Relaxed structures from a DFT study of gaseous Ga(NCO); name: (isocyanato)gallium

They can include metastable forms and fragments. An ion may have rearranged or come apart. Learned potentials proposed many of the starting structures.

The neutral form of Ga(NCO) (1 C, 1 Ga, 1 N and 1 O atoms, singlet), relaxed in ωB97X-D3(BJ):
4
pbc="F F F"
Ga 0.455 -0.352 2.24
O -0.391 0.305 -1.887
C -0.154 0.119 -0.756
N 0.09 -0.072 0.403

The cation of Ga(NCO) (1 C, 1 Ga, 1 N and 1 O atoms, charge +1, doublet), relaxed in ωB97X-D3(BJ):
4
pbc="F F F"
Ga -1.653 -0.85 -0.879
O 1.476 1.006 0.267
C 0.568 0.311 0.262
N -0.391 -0.468 0.349

The anion of Ga(NCO) (1 C, 1 Ga, 1 N and 1 O atoms, charge -1, doublet), relaxed in ωB97X-D3(BJ):
4
pbc="F F F"
Ga -1.743 -1.646 0.256
O 1.447 1.364 -0.186
C 0.578 0.546 -0.084
N -0.282 -0.264 0.014
